Relaxed crystal structures

TiVGaN (P-3m1), relaxed in r2SCAN:
{"group": "P-3m1", "cell": {"a": 2.95, "c": 12.946}, "sites": [["Ti", "2d", "1/3", "2/3", 0.0906], ["V", "2d", "1/3", "2/3", 0.4189], ["Ga", "2d", "1/3", "2/3", 0.7418], ["N", "1a", 0, 0, 0], ["N", "1b", 0, 0, 0.5]]}

Ti5SnSb2 (I4/mcm), relaxed in r2SCAN:
{"group": "I4/mcm", "cell": {"a": 10.507, "c": 5.411}, "sites": [["Ti", "4b", 0, 0.5, 0.25], ["Ti", "16k", 0.0777, 0.2289, 0], ["Sn", "4a", 0, 0, 0.25], ["Sb", "8h", 0.1635, 0.6635, 0]]}

TiVGaN (P63mc), relaxed in r2SCAN:
{"group": "P6_3mc", "cell": {"a": 2.954, "c": 13.014}, "sites": [["Ti", "2b", "1/3", "2/3", 0.0906], ["V", "2b", "1/3", "2/3", 0.4176], ["Ga", "2b", "1/3", "2/3", 0.7572], ["N", "2a", 0, 0, 0.0019]]}
